Relaxed structures: I-42d CuGaS2(110) on Pm-3m SrZrO3(110)

2 cells of CuGaS2(110) on 3 of SrZrO3(110), with [1-10] along [1-11]; the film is strained by −3.1% and −4.4% in the plane and +3.1% along its normal. The learned potential PET-MAD placed the film on the substrate, for up to three pairs of terminations. DFT then relaxed up to 6 Å on each side of the interface, with the rest of the substrate held and the rest of the film rigid, and the same atoms of each slab alone.

The interface (24 Cu, 24 Ga, 63 O, 48 S, 21 Sr and 21 Zr atoms), relaxed in r2SCAN+rVV10:
201
Lattice="4.1398 5.8546 0 -8.2797 5.8546 0 0 0 56" pbc="T T F"
O -6.205 4.827 6.599
O -2.065 4.827 6.599
O 2.075 4.827 6.599
O 0.002 2.68 7.308
O -4.138 8.534 7.308
O 0.002 8.535 7.308
Sr 0.002 0.119 7.456
Zr -2.068 3.133 7.511
Zr 2.072 3.133 7.511
Sr -4.138 5.974 7.456
Sr 0.002 5.974 7.456
Zr -2.068 8.988 7.511
O -6.208 7.019 8.67
O -2.068 7.019 8.67
O 2.071 7.019 8.67
O -2.071 4.005 9.271
O 2.069 4.005 9.271
O -2.071 9.86 9.271
Zr -6.21 5.888 10.348
Zr -2.07 5.888 10.348
Zr 2.07 5.888 10.348
O -4.139 5.761 10.389
O 0 5.761 10.389
O -4.139 11.615 10.389
Sr -4.14 3.079 10.554
Sr 0 3.079 10.554
Sr -4.14 8.934 10.554
O -2.07 1.464 11.864
O -6.21 4.391 11.864
O -2.07 4.391 11.864
O 2.07 4.391 11.864
O -6.21 7.318 11.864
O -2.07 7.318 11.864
Sr 0 0 13.328
O -4.14 2.927 13.328
Zr -2.07 2.927 13.328
O 0 2.927 13.328
Zr 2.07 2.927 13.328
Sr -4.14 5.855 13.328
Sr 0 5.855 13.328
O -4.14 8.782 13.328
Zr -2.07 8.782 13.328
O -2.07 1.464 14.792
O -6.21 4.391 14.792
O -2.07 4.391 14.792
O 2.07 4.391 14.792
O -6.21 7.318 14.792
O -2.07 7.318 14.792
O 0 0 16.256
Sr -4.14 2.927 16.256
Sr 0 2.927 16.256
Zr -6.21 5.855 16.256
O -4.14 5.855 16.256
Zr -2.07 5.855 16.256
O 0 5.855 16.256
Zr 2.07 5.855 16.256
Sr -4.14 8.782 16.256
O -2.07 1.464 17.719
O -6.21 4.391 17.719
O -2.07 4.391 17.719
O 2.07 4.391 17.719
O -6.21 7.318 17.719
O -2.07 7.318 17.719
Sr 0 0 19.183
O -4.14 2.927 19.183
Zr -2.07 2.927 19.183
O 0 2.927 19.183
Zr 2.07 2.927 19.183
Sr -4.14 5.855 19.183
Sr 0 5.855 19.183
O -4.14 8.782 19.183
Zr -2.07 8.782 19.183
O -2.07 1.464 20.646
O -6.21 4.391 20.646
O -2.07 4.391 20.646
O 2.07 4.391 20.646
O -6.21 7.318 20.646
O -2.07 7.318 20.646
Sr -4.016 8.767 21.911
Sr -3.994 2.827 21.991
Sr -0.152 2.765 21.95
O -4.133 6.088 21.974
Zr -6.162 5.872 22.136
Zr -2.092 5.86 22.113
Zr 2.055 5.614 22.33
O -0.03 5.72 22.281
O -4.126 11.633 22.291
O 2.08 3.459 22.765
O -1.721 9.962 23.319
O -2.145 1.652 23.379
O -2.514 4.394 23.568
O -2.075 7.092 23.82
O -6.129 6.879 23.988
O 2.047 5.157 24.53
O 0.006 2.839 24.636
Zr 2.068 3.104 24.638
O -4.147 8.718 24.762
Zr -2.104 3.016 24.892
Zr -2.062 8.869 24.901
Sr 0.09 0.181 24.995
Sr -4.119 5.936 25.021
Sr -0.131 6.013 25.042
O 0.014 8.511 25.226
O -6.529 4.68 26.111
O -1.602 4.49 26.299
S -2.371 7.554 27.422
S -0.554 1.607 27.503
S 1.556 4.411 27.574
Ga -0.696 3.828 27.747
Ga -2.315 9.801 27.815
S -4.312 4.569 27.935
Cu 1.785 6.522 28.27
Cu -4.152 6.752 28.387
Cu 0.293 0.957 29.519
Cu -1.709 6.858 29.521
Ga 2.556 3.844 29.574
S -3.58 10.418 29.603
S -5.774 7.446 29.686
S -1.385 4.605 29.767
S 0.479 7.449 29.774
Ga -3.488 3.85 29.855
S -0.48 1.597 31.594
S 1.652 4.497 31.577
Ga 1.527 6.729 31.648
Ga -4.722 6.774 31.61
S -2.579 7.462 31.581
Cu -2.674 9.71 31.564
Cu -0.48 3.83 31.688
S -4.668 4.523 31.665
Ga 0.482 0.91 33.549
Cu -3.679 3.856 33.548
Cu 2.53 3.856 33.548
S -1.533 4.52 33.55
Ga -1.587 6.765 33.549
S -5.662 7.465 33.546
S 0.548 7.465 33.546
S -3.603 10.375 33.55
S -0.5 1.591 35.48
Ga -0.552 3.836 35.482
S -4.627 4.536 35.484
S 1.583 4.536 35.484
Cu -4.718 6.781 35.48
Cu 1.492 6.781 35.48
S -2.57 7.446 35.48
Ga -2.622 9.691 35.482
Cu 0.46 0.928 37.415
Ga -3.657 3.837 37.416
Ga 2.552 3.837 37.416
S -1.522 4.537 37.413
Cu -1.609 6.783 37.415
S -5.673 7.447 37.417
S 0.537 7.447 37.417
S -3.592 10.392 37.413
Cu -0.578 3.854 39.347
S -4.64 4.518 39.348
S 1.57 4.518 39.348
Ga -4.692 6.764 39.35
Ga 1.518 6.764 39.35
Cu -2.648 9.708 39.347
S -0.487 1.609 39.351
S -2.557 7.464 39.351
Ga 0.482 0.91 41.283
Cu -3.679 3.856 41.282
Cu 2.53 3.856 41.282
S -1.533 4.52 41.285
Ga -1.587 6.765 41.283
S -5.662 7.465 41.28
S 0.548 7.465 41.28
S -3.603 10.375 41.285
S -0.5 1.591 43.215
Ga -0.552 3.836 43.217
S -4.627 4.536 43.218
S 1.583 4.536 43.218
Cu -4.718 6.781 43.214
Cu 1.492 6.781 43.214
S -2.57 7.446 43.215
Ga -2.622 9.691 43.217
Cu 0.487 0.91 45.119
Ga -3.664 3.817 45.132
Ga 2.545 3.817 45.132
Cu -1.583 6.765 45.119
S -5.645 7.431 45.15
S 0.565 7.431 45.15
S -1.521 4.512 45.185
S -3.591 10.366 45.185
S -4.707 4.514 47.017
S 1.503 4.514 47.017
S -0.426 1.673 47.052
Ga -4.605 6.769 47.084
Ga 1.604 6.769 47.084
S -2.496 7.528 47.052
Cu -0.724 3.98 47.322
Cu -2.794 9.834 47.322
Cu -3.298 3.649 48.443
Cu -5.368 9.504 48.443
Ga -7.469 6.353 48.512
Ga -1.259 6.353 48.512
S -5.562 7.363 49.042
S 0.648 7.363 49.042
S -1.513 4.427 49.421
S -3.583 10.281 49.421

The strained slab of I-42d CuGaS2(110) alone (24 Cu, 24 Ga and 48 S atoms), relaxed in r2SCAN+rVV10:
96
Lattice="4.1398 5.8546 0 -8.2797 5.8546 0 0 0 35.84" pbc="T T F"
S -0.495 1.512 6.87
S -2.564 7.367 6.87
S -4.539 4.458 7.245
S 1.671 4.458 7.245
Ga -0.242 3.447 7.771
Cu -4.349 6.599 7.843
Cu 1.86 6.599 7.843
Ga -2.312 9.302 7.771
Cu 0.309 1.052 8.955
Cu -1.761 6.907 8.955
Ga -3.584 3.862 9.208
Ga 2.626 3.862 9.208
S -1.468 4.622 9.246
S -3.538 10.477 9.246
S -5.752 7.457 9.28
S 0.458 7.457 9.28
S -0.489 1.597 11.113
S -4.616 4.515 11.148
S 1.594 4.515 11.148
S -2.559 7.452 11.113
Cu -0.553 3.848 11.176
Ga -4.704 6.757 11.169
Ga 1.506 6.757 11.169
Cu -2.623 9.702 11.176
Ga 0.479 0.922 13.086
Cu -3.683 3.867 13.085
Cu 2.526 3.867 13.085
S -1.537 4.532 13.087
Ga -1.591 6.776 13.086
S -5.666 7.476 13.083
S 0.544 7.476 13.083
S -3.607 10.386 13.087
S -0.504 1.603 15.018
Ga -0.556 3.848 15.019
S -4.631 4.548 15.021
S 1.579 4.548 15.021
Cu -4.722 6.793 15.017
Cu 1.488 6.793 15.017
S -2.573 7.458 15.018
Ga -2.626 9.703 15.019
Cu 0.456 0.94 16.952
Ga -3.661 3.849 16.953
Ga 2.549 3.849 16.953
S -1.526 4.549 16.95
Cu -1.613 6.795 16.952
S -5.677 7.459 16.954
S 0.533 7.459 16.954
S -3.596 10.404 16.95
S -0.491 1.621 18.888
Cu -0.582 3.865 18.884
S -4.643 4.53 18.885
S 1.566 4.53 18.885
Ga -4.696 6.775 18.887
Ga 1.514 6.775 18.887
S -2.561 7.475 18.888
Cu -2.652 9.72 18.884
Ga 0.479 0.922 20.82
Cu -3.683 3.867 20.82
Cu 2.526 3.867 20.82
S -1.537 4.532 20.822
Ga -1.591 6.776 20.82
S -5.666 7.476 20.817
S 0.544 7.476 20.817
S -3.607 10.386 20.822
S -0.504 1.603 22.752
Ga -0.556 3.848 22.754
S -4.631 4.548 22.755
S 1.579 4.548 22.755
Cu -4.722 6.793 22.751
Cu 1.488 6.793 22.751
S -2.573 7.458 22.752
Ga -2.626 9.703 22.754
Cu 0.483 0.922 24.656
Ga -3.668 3.829 24.669
Ga 2.541 3.829 24.669
S -1.525 4.523 24.721
Cu -1.587 6.777 24.656
S -5.649 7.443 24.687
S 0.561 7.443 24.687
S -3.595 10.378 24.721
S -0.43 1.685 26.59
S -4.71 4.526 26.554
S 1.499 4.526 26.554
Ga -4.609 6.781 26.621
Ga 1.6 6.781 26.621
S -2.5 7.539 26.59
Cu -0.728 3.992 26.859
Cu -2.798 9.846 26.859
Cu -3.302 3.661 27.98
Ga -7.473 6.365 28.049
Ga -1.263 6.365 28.049
Cu -5.372 9.516 27.98
S -5.566 7.375 28.579
S 0.644 7.375 28.579
S -1.517 4.438 28.958
S -3.587 10.293 28.958
